Relaxed structures from a DFT study of Ge(OMe)4 adsorbed on bare Cu(111)

They can include metastable forms and reference structures, such as a clean host or a free molecule. Learned potentials proposed many of the starting structures, and made any amorphous part.

A slab (C4Cu64GeH12O4), relaxed in r2SCAN+rVV10 with the first 32 atoms held:
85
Lattice="10.07 0 0 -5.035 8.7209 0 0 0 27" pbc="T T F"
Cu 0 1.454 5
Cu 2.518 1.454 5
Cu 5.035 1.454 5
Cu 7.553 1.454 5
Cu -1.259 3.634 5
Cu 1.259 3.634 5
Cu 3.776 3.634 5
Cu 6.294 3.634 5
Cu -2.518 5.814 5
Cu 0 5.814 5
Cu 2.518 5.814 5
Cu 5.035 5.814 5
Cu -3.776 7.994 5
Cu -1.259 7.994 5
Cu 1.259 7.994 5
Cu 3.776 7.994 5
Cu 1.259 0.727 7.056
Cu 3.776 0.727 7.056
Cu 6.294 0.727 7.056
Cu 8.811 0.727 7.056
Cu 0 2.907 7.056
Cu 2.518 2.907 7.056
Cu 5.035 2.907 7.056
Cu 7.553 2.907 7.056
Cu -1.259 5.087 7.056
Cu 1.259 5.087 7.056
Cu 3.776 5.087 7.056
Cu 6.294 5.087 7.056
Cu -2.518 7.267 7.056
Cu 0 7.267 7.056
Cu 2.518 7.267 7.056
Cu 5.035 7.267 7.056
Cu 2.496 0.007 9.104
Cu 5.001 0.001 9.134
Cu 7.502 0.014 9.105
Cu 10.057 0.009 9.1
Cu 1.226 2.196 9.084
Cu 3.748 2.195 9.081
Cu 6.27 2.194 9.079
Cu 8.781 2.199 9.078
Cu -0.032 4.378 9.082
Cu 2.482 4.392 9.111
Cu 5.01 4.375 9.086
Cu 7.527 4.399 9.127
Cu -3.786 6.566 9.101
Cu -1.282 6.557 9.127
Cu 1.235 6.562 9.148
Cu 3.738 6.556 9.1
Cu -0.054 1.492 11.123
Cu 2.483 1.514 11.089
Cu 5.002 1.519 11.102
Cu 7.521 1.498 11.114
Cu -1.304 3.62 11.131
Cu 1.214 3.617 11.111
Cu 3.759 3.637 11.112
Cu 6.252 3.637 11.127
Cu -0.043 5.752 11.121
Cu 5.008 5.814 11.069
Cu 3.738 8.043 11.095
Cu -2.574 5.755 11.2
Cu 2.555 5.818 11.181
Cu -3.884 8.065 11.15
Cu -1.258 8.072 11.162
Cu 1.243 8.075 11.213
O -2.586 7.324 12.472
O 2.43 5.548 13.251
Ge 0.646 6.089 13.303
O 0.841 7.923 13.275
H 3.711 7.046 13.936
C -2.705 7.458 13.884
H 4.279 5.37 14.117
H 7.348 0.322 14.221
C 3.403 6.022 14.18
H -3.662 7.043 14.214
H -2.663 8.517 14.158
C 6.292 0.059 14.339
H 5.698 0.976 14.297
H -1.893 6.927 14.389
H -0.611 3.973 14.952
O 0.275 5.869 15.047
H 3 5.997 15.195
H 1.102 8.287 15.3
H 1.119 3.98 15.36
C 0.174 4.521 15.489
H -0.078 4.537 16.55

A slab (C4Cu64GeH12O4), relaxed in r2SCAN+rVV10 with the first 32 atoms held:
85
Lattice="10.07 0 0 -5.035 8.7209 0 0 0 27" pbc="T T F"
Cu 0 1.454 5
Cu 2.518 1.454 5
Cu 5.035 1.454 5
Cu 7.553 1.454 5
Cu -1.259 3.634 5
Cu 1.259 3.634 5
Cu 3.776 3.634 5
Cu 6.294 3.634 5
Cu -2.518 5.814 5
Cu 0 5.814 5
Cu 2.518 5.814 5
Cu 5.035 5.814 5
Cu -3.776 7.994 5
Cu -1.259 7.994 5
Cu 1.259 7.994 5
Cu 3.776 7.994 5
Cu 1.259 0.727 7.056
Cu 3.776 0.727 7.056
Cu 6.294 0.727 7.056
Cu 8.811 0.727 7.056
Cu 0 2.907 7.056
Cu 2.518 2.907 7.056
Cu 5.035 2.907 7.056
Cu 7.553 2.907 7.056
Cu -1.259 5.087 7.056
Cu 1.259 5.087 7.056
Cu 3.776 5.087 7.056
Cu 6.294 5.087 7.056
Cu -2.518 7.267 7.056
Cu 0 7.267 7.056
Cu 2.518 7.267 7.056
Cu 5.035 7.267 7.056
Cu 2.47 0.003 9.128
Cu 5.002 0.019 9.079
Cu 7.536 0.01 9.102
Cu 1.234 2.194 9.084
Cu 3.752 2.195 9.081
Cu 6.256 2.219 9.108
Cu 8.778 2.206 9.105
Cu -0.05 4.374 9.115
Cu 2.493 4.379 9.078
Cu 5.017 4.392 9.136
Cu 7.523 4.367 9.145
Cu -1.29 6.561 9.076
Cu 1.227 6.562 9.083
Cu 3.758 6.557 9.104
Cu 6.266 6.554 9.124
Cu 5.009 8.718 9.102
Cu -0.01 1.48 11.072
Cu 2.495 1.489 11.127
Cu 4.98 1.461 11.115
Cu 7.489 1.467 11.102
Cu 1.249 3.649 11.103
Cu 3.705 3.632 11.104
Cu 2.444 5.816 11.088
Cu -2.487 5.88 11.104
Cu -0.013 5.859 11.11
Cu -1.272 8.039 11.134
Cu 1.196 8.023 11.123
Cu 3.66 8.057 11.146
Cu -1.24 3.599 11.207
Cu 6.218 3.616 11.216
Cu 4.963 5.781 11.165
Cu -3.753 8.071 11.204
O 4.941 7.306 12.474
O -1.267 3.654 13.347
O 6.12 4.037 13.299
Ge -2.438 5.096 13.258
H 0.541 4.611 13.806
C 4.739 7.362 13.883
H 0.509 2.845 13.968
H 4.966 2.557 14.117
C -0.075 3.756 14.121
H 3.767 6.924 14.133
H 4.755 8.404 14.216
H 6.721 2.279 14.251
C 5.932 3.034 14.302
H -2.018 7.711 14.268
H 5.522 6.802 14.4
O -2.342 5.742 14.926
C -1.798 7.042 15.111
H -0.323 3.865 15.179
H -0.71 6.999 15.234
H 5.929 3.498 15.291
H -2.238 7.469 16.015

A slab (C4Cu64GeH12O4), relaxed in r2SCAN+rVV10 with the first 32 atoms held:
85
Lattice="10.07 0 0 -5.035 8.7209 0 0 0 27" pbc="T T F"
Cu 0 1.454 5
Cu 2.518 1.454 5
Cu 5.035 1.454 5
Cu 7.553 1.454 5
Cu -1.259 3.634 5
Cu 1.259 3.634 5
Cu 3.776 3.634 5
Cu 6.294 3.634 5
Cu -2.518 5.814 5
Cu 0 5.814 5
Cu 2.518 5.814 5
Cu 5.035 5.814 5
Cu -3.776 7.994 5
Cu -1.259 7.994 5
Cu 1.259 7.994 5
Cu 3.776 7.994 5
Cu 1.259 0.727 7.056
Cu 3.776 0.727 7.056
Cu 6.294 0.727 7.056
Cu 8.811 0.727 7.056
Cu 0 2.907 7.056
Cu 2.518 2.907 7.056
Cu 5.035 2.907 7.056
Cu 7.553 2.907 7.056
Cu -1.259 5.087 7.056
Cu 1.259 5.087 7.056
Cu 3.776 5.087 7.056
Cu 6.294 5.087 7.056
Cu -2.518 7.267 7.056
Cu 0 7.267 7.056
Cu 2.518 7.267 7.056
Cu 5.035 7.267 7.056
Cu 2.479 0.021 9.083
Cu 4.996 0.023 9.088
Cu 7.515 0.023 9.087
Cu 10.037 0.019 9.078
Cu 1.224 2.212 9.104
Cu 3.74 2.202 9.091
Cu 6.255 2.203 9.095
Cu 8.773 2.202 9.086
Cu -0.029 4.388 9.13
Cu 2.474 4.386 9.13
Cu 4.999 4.382 9.091
Cu 7.513 4.383 9.085
Cu -1.288 6.558 9.105
Cu 1.221 6.553 9.131
Cu 3.731 6.556 9.103
Cu 6.256 6.564 9.082
Cu -0.056 1.468 11.095
Cu 2.48 1.467 11.113
Cu 4.99 1.482 11.133
Cu 7.502 1.484 11.129
Cu 3.752 3.648 11.114
Cu -1.329 3.652 11.103
Cu 6.248 3.659 11.133
Cu -2.582 5.839 11.106
Cu 5.004 5.841 11.113
Cu -3.823 8.021 11.12
Cu -1.314 8.038 11.112
Cu 1.209 8.048 11.104
Cu 3.738 8.036 11.095
Cu 1.213 3.642 11.186
Cu 2.489 5.85 11.183
Cu -0.068 5.854 11.193
O 1.298 3.458 13.575
O 2.669 5.891 13.585
O -0.18 6.047 13.61
H -0.616 2.631 13.79
H 3.934 7.482 13.757
H 0.759 1.511 13.851
H -2.056 6.777 13.93
H 2.214 7.922 13.852
H -1.951 5.009 14.019
C 0.404 2.495 14.164
Ge 1.202 5.117 14.169
C 2.962 7.183 14.155
C -1.448 5.943 14.285
H 3.007 7.122 15.245
H 0.416 2.567 15.255
H -1.312 6.01 15.367
O 1.127 5.117 15.929
H 2.372 3.459 16.264
H 3.148 5.041 16.469
C 2.215 4.487 16.608
H 1.968 4.47 17.669

A slab (C4Cu64GeH12O4), relaxed in r2SCAN+rVV10 with the first 32 atoms held:
85
Lattice="10.07 0 0 -5.035 8.7209 0 0 0 27" pbc="T T F"
Cu 0 1.454 5
Cu 2.518 1.454 5
Cu 5.035 1.454 5
Cu 7.553 1.454 5
Cu -1.259 3.634 5
Cu 1.259 3.634 5
Cu 3.776 3.634 5
Cu 6.294 3.634 5
Cu -2.518 5.814 5
Cu 0 5.814 5
Cu 2.518 5.814 5
Cu 5.035 5.814 5
Cu -3.776 7.994 5
Cu -1.259 7.994 5
Cu 1.259 7.994 5
Cu 3.776 7.994 5
Cu 1.259 0.727 7.056
Cu 3.776 0.727 7.056
Cu 6.294 0.727 7.056
Cu 8.811 0.727 7.056
Cu 0 2.907 7.056
Cu 2.518 2.907 7.056
Cu 5.035 2.907 7.056
Cu 7.553 2.907 7.056
Cu -1.259 5.087 7.056
Cu 1.259 5.087 7.056
Cu 3.776 5.087 7.056
Cu 6.294 5.087 7.056
Cu -2.518 7.267 7.056
Cu 0 7.267 7.056
Cu 2.518 7.267 7.056
Cu 5.035 7.267 7.056
Cu 2.484 0.041 9.127
Cu 5.006 0.015 9.084
Cu 7.53 0.03 9.11
Cu 10.043 0.022 9.081
Cu 1.231 2.2 9.121
Cu 3.733 2.205 9.097
Cu 6.28 2.196 9.103
Cu 8.776 2.205 9.148
Cu -0.028 4.36 9.141
Cu 2.484 4.371 9.098
Cu 4.991 4.374 9.101
Cu 7.543 4.374 9.11
Cu -1.292 6.557 9.083
Cu 1.232 6.554 9.077
Cu 3.752 6.56 9.086
Cu 6.267 6.561 9.079
Cu -0.017 1.409 11.11
Cu 4.993 1.453 11.07
Cu 3.805 3.707 11.143
Cu 6.253 3.674 11.096
Cu -2.562 5.861 11.113
Cu -0.039 5.875 11.106
Cu 2.485 5.875 11.091
Cu 5.013 5.854 11.116
Cu -3.806 7.986 11.134
Cu -1.287 8 11.13
Cu 1.203 7.993 11.11
Cu 3.747 7.984 11.108
Cu 2.497 1.399 11.2
Cu 7.447 1.45 11.186
Cu -1.319 3.714 11.232
Cu 1.195 3.712 11.158
O 2.534 2.955 12.486
O 7.615 1.117 13.254
Ge -0.712 1.749 13.271
O -1.216 3.529 13.361
H 0.398 4.782 13.8
C 2.785 3.055 13.884
H 5.746 0.974 14.074
H 3.679 2.478 14.142
H 6.428 2.623 14.076
C 6.657 1.562 14.215
H 2.951 4.102 14.156
C -0.587 4.5 14.192
H -1.219 5.391 14.201
H 1.231 0.033 14.401
H 1.932 2.67 14.45
O -0.161 1.504 14.958
C 0.576 0.32 15.236
H 7.041 1.403 15.226
H -0.475 4.114 15.207
H 4.941 8.201 15.447
H 1.198 0.504 16.114

A slab (C4Cu64GeH12O4), relaxed in r2SCAN+rVV10 with the first 32 atoms held:
85
Lattice="10.07 0 0 -5.035 8.7209 0 0 0 27" pbc="T T F"
Cu 0 1.454 5
Cu 2.518 1.454 5
Cu 5.035 1.454 5
Cu 7.553 1.454 5
Cu -1.259 3.634 5
Cu 1.259 3.634 5
Cu 3.776 3.634 5
Cu 6.294 3.634 5
Cu -2.518 5.814 5
Cu 0 5.814 5
Cu 2.518 5.814 5
Cu 5.035 5.814 5
Cu -3.776 7.994 5
Cu -1.259 7.994 5
Cu 1.259 7.994 5
Cu 3.776 7.994 5
Cu 1.259 0.727 7.056
Cu 3.776 0.727 7.056
Cu 6.294 0.727 7.056
Cu 8.811 0.727 7.056
Cu 0 2.907 7.056
Cu 2.518 2.907 7.056
Cu 5.035 2.907 7.056
Cu 7.553 2.907 7.056
Cu -1.259 5.087 7.056
Cu 1.259 5.087 7.056
Cu 3.776 5.087 7.056
Cu 6.294 5.087 7.056
Cu -2.518 7.267 7.056
Cu 0 7.267 7.056
Cu 2.518 7.267 7.056
Cu 5.035 7.267 7.056
Cu 2.49 0.01 9.09
Cu 5 0.009 9.082
Cu 7.517 0.018 9.074
Cu 10.04 0.015 9.086
Cu 1.23 2.2 9.086
Cu 3.749 2.205 9.087
Cu 6.258 2.214 9.1
Cu 8.777 2.226 9.12
Cu -0.051 4.376 9.117
Cu 2.49 4.384 9.085
Cu 5.018 4.397 9.146
Cu 3.768 6.547 9.119
Cu 6.254 6.547 9.123
Cu -1.304 6.555 9.091
Cu 1.224 6.556 9.083
Cu 7.519 4.372 9.156
Cu 4.97 1.437 11.091
Cu 7.515 1.44 11.089
Cu -0.021 1.469 11.099
Cu 2.485 1.478 11.124
Cu 3.707 3.643 11.112
Cu 1.251 3.65 11.1
Cu 2.459 5.839 11.106
Cu -2.526 5.891 11.141
Cu -0.018 5.867 11.104
Cu -1.293 8.026 11.136
Cu 1.215 8.016 11.117
Cu 3.716 8.043 11.09
Cu -3.799 8.06 11.104
Cu -1.242 3.633 11.244
Cu 6.217 3.584 11.172
Cu 4.956 5.87 11.254
O 6.099 3.583 13.207
O -1.332 3.977 13.205
Ge -2.972 5.164 13.328
O 5.239 6.024 13.252
H -4.178 8.014 13.414
H 7.33 1.933 13.604
H 4.14 7.742 13.561
H 0.235 5.273 13.703
H 0.604 3.535 13.755
C 5.123 7.314 13.805
H 5.583 1.739 13.925
C 6.428 2.431 13.979
C -0.174 4.28 13.962
H 5.23 7.286 14.894
H 6.601 2.713 15.021
H -0.413 4.275 15.027
O -2.698 5.467 15.067
H 5.38 5.021 15.549
C 6.344 5.243 16.018
H 6.233 6.131 16.646
H 6.619 4.402 16.663

A slab (C4Cu64GeH12O4), relaxed in r2SCAN+rVV10 with the first 32 atoms held:
85
Lattice="10.07 0 0 -5.035 8.7209 0 0 0 27" pbc="T T F"
Cu 0 1.454 5
Cu 2.518 1.454 5
Cu 5.035 1.454 5
Cu 7.553 1.454 5
Cu -1.259 3.634 5
Cu 1.259 3.634 5
Cu 3.776 3.634 5
Cu 6.294 3.634 5
Cu -2.518 5.814 5
Cu 0 5.814 5
Cu 2.518 5.814 5
Cu 5.035 5.814 5
Cu -3.776 7.994 5
Cu -1.259 7.994 5
Cu 1.259 7.994 5
Cu 3.776 7.994 5
Cu 1.259 0.727 7.056
Cu 3.776 0.727 7.056
Cu 6.294 0.727 7.056
Cu 8.811 0.727 7.056
Cu 0 2.907 7.056
Cu 2.518 2.907 7.056
Cu 5.035 2.907 7.056
Cu 7.553 2.907 7.056
Cu -1.259 5.087 7.056
Cu 1.259 5.087 7.056
Cu 3.776 5.087 7.056
Cu 6.294 5.087 7.056
Cu -2.518 7.267 7.056
Cu 0 7.267 7.056
Cu 2.518 7.267 7.056
Cu 5.035 7.267 7.056
Cu 2.482 0.023 9.088
Cu 5.002 0.022 9.092
Cu 7.515 0.019 9.089
Cu 10.027 0.018 9.076
Cu 1.225 2.202 9.087
Cu 3.742 2.204 9.097
Cu 6.256 2.201 9.09
Cu 8.771 2.215 9.11
Cu -0.047 4.375 9.115
Cu 2.483 4.385 9.09
Cu 4.998 4.381 9.089
Cu 7.526 4.388 9.144
Cu -1.307 6.557 9.115
Cu 1.224 6.562 9.091
Cu 3.737 6.562 9.088
Cu 6.266 6.552 9.11
Cu -0.035 1.463 11.091
Cu 2.476 1.484 11.128
Cu 4.987 1.48 11.139
Cu 7.493 1.463 11.108
Cu 6.222 3.647 11.108
Cu 1.236 3.659 11.109
Cu 3.727 3.661 11.136
Cu 2.471 5.842 11.134
Cu 4.965 5.837 11.108
Cu -0.026 5.852 11.107
Cu -3.833 8.04 11.091
Cu -1.297 8.043 11.111
Cu 1.213 8.021 11.136
Cu 3.726 8.019 11.121
Cu -1.295 3.645 11.21
Cu -2.571 5.859 11.21
O -1.216 3.555 13.428
O -2.668 5.943 13.427
H 0.254 2.122 13.573
H -4.129 7.386 13.564
H 8.696 1.572 14.051
C -0.663 2.4 14.1
C -3.219 7.098 14.099
H -2.503 7.921 14.062
H 6.131 2.627 14.208
H 0.05 6.87 14.207
H 5.24 4.159 14.306
H 0.951 5.345 14.32
Ge -1.943 4.749 14.516
C 5.81 3.426 14.886
C 0.372 6.078 14.892
H -0.425 2.631 15.142
H -3.471 6.864 15.137
O 6.925 4.034 15.557
O -0.743 5.466 15.559
H 5.17 3.003 15.66
H 1.004 6.51 15.666

The free adsorbate (C4GeH12O4), relaxed in r2SCAN+rVV10:
21
C4GeH12O4
Ge -0.307 -0.008 -0.41
C -0.91 0.181 2.24
O 0.138 0.265 1.276
H -1.682 0.935 2.061
H -1.38 -0.807 2.238
H -0.465 0.358 3.219
C -1.125 2.505 -0.992
O -1.501 1.129 -0.984
H -1.995 3.072 -1.323
H -0.838 2.853 0.005
H -0.298 2.688 -1.684
C -0.276 -2.713 -0.44
O -1.092 -1.559 -0.623
H -0.914 -3.585 -0.577
H 0.156 -2.751 0.566
H 0.534 -2.752 -1.176
C 2.439 0.033 -0.641
O 1.186 0.143 -1.315
H 2.58 -0.964 -0.21
H 3.215 0.206 -1.386
H 2.534 0.772 0.157

A slab (C4Cu64GeH12O4), relaxed in rev-vdW-DF2 with the first 32 atoms held:
85
Lattice="10.204 0 0 -5.102 8.8369 0 0 0 27.3591" pbc="T T F"
Cu 0 1.473 5.066
Cu 2.551 1.473 5.066
Cu 5.102 1.473 5.066
Cu 7.653 1.473 5.066
Cu -1.276 3.682 5.066
Cu 1.276 3.682 5.066
Cu 3.826 3.682 5.066
Cu 6.378 3.682 5.066
Cu -2.551 5.891 5.066
Cu 0 5.891 5.066
Cu 2.551 5.891 5.066
Cu 5.102 5.891 5.066
Cu -3.826 8.1 5.066
Cu -1.276 8.1 5.066
Cu 1.276 8.1 5.066
Cu 3.826 8.1 5.066
Cu 1.276 0.737 7.15
Cu 3.826 0.737 7.15
Cu 6.378 0.737 7.15
Cu 8.928 0.737 7.15
Cu 0 2.946 7.15
Cu 2.551 2.946 7.15
Cu 5.102 2.946 7.15
Cu 7.653 2.946 7.15
Cu -1.276 5.155 7.15
Cu 1.276 5.155 7.15
Cu 3.826 5.155 7.15
Cu 6.378 5.155 7.15
Cu -2.551 7.364 7.15
Cu 0 7.364 7.15
Cu 2.552 7.364 7.15
Cu 5.102 7.364 7.15
Cu 2.531 0.003 9.204
Cu 5.074 0.013 9.203
Cu 7.615 0.012 9.183
Cu 10.174 0.009 9.194
Cu 1.251 2.218 9.199
Cu 3.808 2.227 9.207
Cu 6.348 2.247 9.229
Cu 8.901 2.247 9.231
Cu -0.031 4.441 9.229
Cu 2.534 4.436 9.199
Cu -1.3 6.629 9.238
Cu 1.22 6.632 9.237
Cu 3.813 6.631 9.222
Cu 6.337 6.634 9.217
Cu 5.102 4.449 9.276
Cu 7.633 4.432 9.277
Cu -0.012 1.46 11.249
Cu 7.628 1.451 11.233
Cu 1.301 3.66 11.219
Cu 2.503 5.904 11.236
Cu 3.769 8.142 11.225
Cu -3.858 8.164 11.239
Cu 2.533 1.48 11.275
Cu 5.06 1.464 11.256
Cu -1.245 3.626 11.332
Cu 3.785 3.678 11.262
Cu -2.615 5.999 11.252
Cu -1.3 8.14 11.274
Cu 1.24 8.121 11.264
Cu 6.345 3.636 11.364
Cu -0.004 5.926 11.379
Cu 4.993 5.944 11.38
O -0.62 4.727 12.891
O 6.489 3.769 13.435
Ge -3.208 5.61 13.489
O 5.115 6.055 13.505
H 8.046 2.389 13.744
H 1.264 4.392 13.781
H 3.67 7.497 13.834
C 0.183 4.37 14.021
H 5.347 8.104 13.974
C 7.113 2.75 14.218
C 4.686 7.239 14.18
H 6.414 1.903 14.303
H -0.073 3.355 14.371
H -0.014 5.086 14.837
H 7.353 3.125 15.224
O -2.68 5.871 15.202
H 4.654 7.069 15.269
H 5.76 4.963 15.939
C 6.673 5.48 16.28
H 7.228 4.801 16.949
H 6.376 6.371 16.857

A slab (C4Cu64GeH12O4), relaxed in vdW-DF2 with the first 32 atoms held:
85
Lattice="10.6168 0 0 -5.3084 9.1944 0 0 0 28.4661" pbc="T T F"
Cu 0 1.533 5.271
Cu 2.655 1.533 5.271
Cu 5.308 1.533 5.271
Cu 7.963 1.533 5.271
Cu -1.327 3.831 5.271
Cu 1.327 3.831 5.271
Cu 3.981 3.831 5.271
Cu 6.636 3.831 5.271
Cu -2.655 6.13 5.271
Cu 0 6.13 5.271
Cu 2.655 6.13 5.271
Cu 5.308 6.13 5.271
Cu -3.981 8.428 5.271
Cu -1.327 8.428 5.271
Cu 1.327 8.428 5.271
Cu 3.981 8.428 5.271
Cu 1.327 0.766 7.439
Cu 3.981 0.766 7.439
Cu 6.636 0.766 7.439
Cu 9.289 0.766 7.439
Cu 0 3.065 7.439
Cu 2.655 3.065 7.439
Cu 5.308 3.065 7.439
Cu 7.963 3.065 7.439
Cu -1.327 5.363 7.439
Cu 1.327 5.363 7.439
Cu 3.981 5.363 7.439
Cu 6.636 5.363 7.439
Cu -2.655 7.662 7.439
Cu 0 7.662 7.439
Cu 2.655 7.662 7.439
Cu 5.308 7.662 7.439
Cu 7.937 0.006 9.547
Cu 5.297 0.008 9.561
Cu 10.591 0.002 9.557
Cu -1.344 2.346 9.615
Cu 1.311 2.294 9.557
Cu 3.978 2.308 9.565
Cu 6.62 2.342 9.609
Cu -0.027 4.613 9.617
Cu 2.654 4.612 9.551
Cu -1.346 6.881 9.623
Cu 1.267 6.892 9.607
Cu 3.98 6.895 9.586
Cu 6.605 6.894 9.594
Cu -2.663 9.19 9.566
Cu -2.661 4.611 9.697
Cu 5.332 4.627 9.661
Cu 1.406 3.776 11.642
Cu 0.014 1.504 11.713
Cu 2.663 1.528 11.738
Cu 5.282 1.503 11.713
Cu 7.962 1.485 11.696
Cu 3.958 3.804 11.699
Cu 2.606 6.128 11.672
Cu -2.724 6.29 11.722
Cu 1.315 8.445 11.722
Cu -4.001 8.518 11.682
Cu -1.32 8.476 11.716
Cu 3.936 8.472 11.693
Cu -1.266 3.709 11.833
Cu 6.62 3.722 11.849
Cu 5.16 6.184 11.817
Cu 0.044 6.19 11.865
O -0.649 4.952 13.35
O 5.384 6.47 13.942
O 6.752 4.014 13.953
Ge -3.364 5.884 14.05
H 0.973 4.001 14.332
C 0.088 4.611 14.553
H 8.119 2.598 14.712
H 3.455 6.534 14.708
H 6.392 2.191 14.868
C 7.124 3.001 14.929
H 4.251 4.944 14.859
C 4.4 6.027 14.92
H 0.414 5.529 15.053
H -0.563 4.054 15.233
H -1.416 7.372 15.783
H 7.116 3.434 15.929
O -2.984 5.951 15.867
H 4.74 6.29 15.923
C -2.311 7.131 16.369
H -2.976 8.002 16.369
H -2.01 6.918 17.396

The free adsorbate (C4GeH12O4), relaxed in rev-vdW-DF2:
21
C4GeH12O4
Ge -0.001 0 -0.001
C -1.406 -0.351 2.34
O -0.556 -0.979 1.369
H -1.643 -1.112 3.095
H -0.903 0.497 2.829
H -2.347 0.004 1.887
C -1.897 -0.564 -1.914
O -1.28 0.47 -1.135
H -1.166 -1.074 -2.56
H -2.393 -1.313 -1.274
H -2.656 -0.08 -2.542
C 2.228 -1.606 -0.177
O 1.159 -0.989 -0.908
H 2.87 -0.856 0.315
H 2.831 -2.163 -0.906
H 1.846 -2.304 0.584
C 1.076 2.521 -0.249
O 0.675 1.496 0.67
H 1.87 2.17 -0.928
H 0.225 2.881 -0.849
H 1.467 3.352 0.352

The free adsorbate (C4GeH12O4), relaxed in vdW-DF2:
21
C4GeH12O4
Ge -0.001 -0.001 -0.001
C -1.423 -0.345 2.394
O -0.567 -0.986 1.399
H -1.655 -1.111 3.133
H -0.907 0.487 2.877
H -2.352 0.014 1.943
C -1.923 -0.582 -1.962
O -1.3 0.468 -1.162
H -1.19 -1.074 -2.604
H -2.41 -1.326 -1.327
H -2.674 -0.088 -2.578
C 2.264 -1.648 -0.17
O 1.181 -1.012 -0.913
H 2.895 -0.903 0.324
H 2.858 -2.191 -0.904
H 1.874 -2.345 0.574
C 1.082 2.575 -0.262
O 0.68 1.527 0.672
H 1.869 2.224 -0.934
H 0.231 2.926 -0.848
H 1.469 3.392 0.347

A slab (C4Cu64GeH12O4), relaxed in rev-vdW-DF2 with the first 32 atoms held:
85
Lattice="10.204 0 0 -5.102 8.8369 0 0 0 27.3591" pbc="T T F"
Cu 0 1.473 5.066
Cu 2.551 1.473 5.066
Cu 5.102 1.473 5.066
Cu 7.653 1.473 5.066
Cu -1.276 3.682 5.066
Cu 1.276 3.682 5.066
Cu 3.826 3.682 5.066
Cu 6.378 3.682 5.066
Cu -2.551 5.891 5.066
Cu 0 5.891 5.066
Cu 2.551 5.891 5.066
Cu 5.102 5.891 5.066
Cu -3.826 8.1 5.066
Cu -1.276 8.1 5.066
Cu 1.276 8.1 5.066
Cu 3.826 8.1 5.066
Cu 1.276 0.737 7.15
Cu 3.826 0.737 7.15
Cu 6.378 0.737 7.15
Cu 8.928 0.737 7.15
Cu 0 2.946 7.15
Cu 2.551 2.946 7.15
Cu 5.102 2.946 7.15
Cu 7.653 2.946 7.15
Cu -1.276 5.155 7.15
Cu 1.276 5.155 7.15
Cu 3.826 5.155 7.15
Cu 6.378 5.155 7.15
Cu -2.551 7.364 7.15
Cu 0 7.364 7.15
Cu 2.552 7.364 7.15
Cu 5.102 7.364 7.15
Cu 2.521 0.04 9.245
Cu 5.076 0.011 9.2
Cu 7.634 0.029 9.228
Cu 10.181 0.021 9.203
Cu 1.25 2.227 9.246
Cu 3.785 2.232 9.216
Cu 6.369 2.223 9.221
Cu -2.555 4.43 9.228
Cu 2.521 4.425 9.219
Cu 5.062 4.429 9.218
Cu -1.306 6.641 9.199
Cu 1.253 6.638 9.193
Cu 3.807 6.644 9.202
Cu 6.355 6.645 9.196
Cu 8.898 2.232 9.274
Cu -0.024 4.415 9.259
Cu 5.066 1.467 11.21
Cu 6.346 3.719 11.242
Cu 2.524 5.95 11.237
Cu -0.013 1.423 11.263
Cu 2.535 1.405 11.344
Cu 7.552 1.465 11.336
Cu 1.211 3.761 11.305
Cu 3.868 3.755 11.287
Cu -2.59 5.937 11.261
Cu 5.087 5.928 11.264
Cu -0.033 5.95 11.25
Cu -3.851 8.087 11.279
Cu -1.297 8.102 11.278
Cu 1.225 8.094 11.255
Cu 3.802 8.084 11.251
Cu -1.328 3.764 11.382
O 2.574 2.988 12.628
O 7.723 1.107 13.425
Ge -0.707 1.745 13.47
O -1.218 3.554 13.513
C 2.787 3.078 14.041
H 0.297 4.888 14.098
H 5.825 0.995 14.215
H 3.703 2.529 14.317
H 6.574 2.627 14.309
H 2.904 4.135 14.333
C 6.762 1.544 14.397
C -0.701 4.536 14.417
H -1.389 5.396 14.411
H 1.93 2.647 14.584
H 1.215 0.019 14.837
O -0.206 1.537 15.208
H 7.127 1.319 15.412
H -0.634 4.12 15.432
C 0.413 0.295 15.548
H 4.782 8.307 15.579
H 0.859 0.407 16.547
